Relaxed structures: Mg0.1875Zn0.8125O/ZnO on GaN(0001)

Each layer is strained to the substrate's lattice, and an alloy is one quasirandom cell.

A superlattice of the two layers (Mg4O48Zn44), relaxed in r2SCAN:
96
Lattice="6.364 0 0 -3.182 5.5114 0 0 0 31.6956" pbc="T T T"
O 0 1.839 0.65
O 3.182 1.854 0.654
O -1.604 4.588 0.654
O 1.604 4.588 0.654
Zn 1.598 0.916 1.321
Zn 4.766 0.916 1.321
Zn 0 3.684 1.316
Mg 3.182 3.677 1.318
O 1.592 0.92 3.287
O 4.772 0.92 3.287
O 0 3.677 3.285
O 3.182 3.674 3.269
Zn 0 1.839 3.966
Zn 3.182 1.844 3.971
Zn -1.596 4.591 3.965
Zn 1.596 4.591 3.965
O 0 1.838 5.931
O 3.182 1.838 5.935
O -1.592 4.593 5.929
O 1.592 4.593 5.929
Zn 1.59 0.916 6.615
Zn 4.774 0.916 6.615
Zn 0 3.678 6.612
Zn 3.182 3.679 6.617
O 1.59 0.929 8.578
O 4.774 0.929 8.578
O 0 3.656 8.575
O 3.182 3.653 8.58
Mg 0 1.825 9.228
Mg 3.182 1.818 9.228
Zn -1.589 4.598 9.233
Zn 1.589 4.598 9.233
O 0 1.836 11.18
O 3.182 1.855 11.18
O -1.603 4.588 11.203
O 1.603 4.588 11.203
Zn 1.599 0.922 11.871
Zn 4.765 0.922 11.871
Zn 0 3.676 11.869
Mg 3.182 3.672 11.869
O 1.593 0.92 13.836
O 4.771 0.92 13.836
O 0 3.676 13.836
O 3.182 3.674 13.819
Zn 0 1.838 14.513
Zn 3.182 1.844 14.522
Zn -1.595 4.591 14.515
Zn 1.595 4.591 14.515
O 0 1.837 16.477
O 3.182 1.838 16.482
O -1.591 4.593 16.479
O 1.591 4.593 16.479
Zn 1.59 0.918 17.157
Zn 4.774 0.918 17.157
Zn 0 3.674 17.156
Zn 3.182 3.675 17.159
O 1.591 0.918 19.122
O 4.773 0.918 19.122
O 0 3.674 19.121
O 3.182 3.674 19.123
Zn 0 1.837 19.803
Zn 3.182 1.837 19.803
Zn -1.591 4.593 19.803
Zn 1.591 4.593 19.803
O 0 1.837 21.768
O 3.182 1.837 21.768
O -1.591 4.592 21.768
O 1.591 4.592 21.768
Zn 1.591 0.918 22.451
Zn 4.773 0.918 22.451
Zn 0 3.674 22.451
Zn 3.182 3.674 22.451
O 1.591 0.918 24.414
O 4.773 0.918 24.414
O 0 3.674 24.414
O 3.182 3.674 24.414
Zn 0 1.837 25.093
Zn 3.182 1.837 25.093
Zn -1.591 4.593 25.094
Zn 1.591 4.593 25.094
O 0 1.838 27.057
O 3.182 1.839 27.057
O -1.591 4.593 27.057
O 1.592 4.593 27.057
Zn 1.591 0.919 27.736
Zn 4.773 0.919 27.736
Zn 0 3.675 27.736
Zn 3.182 3.675 27.74
O 1.591 0.92 29.7
O 4.773 0.92 29.7
O 0 3.676 29.701
O 3.182 3.676 29.706
Zn 0 1.838 30.383
Zn 3.182 1.835 30.387
Zn -1.588 4.596 30.385
Zn 1.588 4.596 30.385
